Relaxed crystal structures

HgTe (Pm-3n), relaxed in r2SCAN+rVV10:
{"group": "Pm-3n", "cell": {"a": 8.063}, "sites": [["Hg", "6c", 0.25, 0, 0.5], ["Te", "6d", 0.25, 0.5, 0]]}

HgPo (P3121), relaxed in r2SCAN+rVV10:
{"group": "P3_121", "cell": {"a": 4.663, "c": 10.471}, "sites": [["Hg", "3a", 0.657, 0, "1/3"], ["Po", "3b", 0.5439, 0, "5/6"]]}

Hg3In2Te4 (C2/c), relaxed in r2SCAN+rVV10:
{"group": "C2/c", "cell": {"a": 13.135, "b": 7.045, "c": 14.116, "beta": 118.22}, "sites": [["Hg", "4e", 0, 0.1057, 0.25], ["Hg", "8f", 0.132, 0.4628, 0.4358], ["Te", "8f", 0.1597, 0.3925, 0.2462], ["Te", "8f", 0.089, 0.8719, 0.4326], ["In", "8f", 0.3727, 0.2814, 0.4186]]}
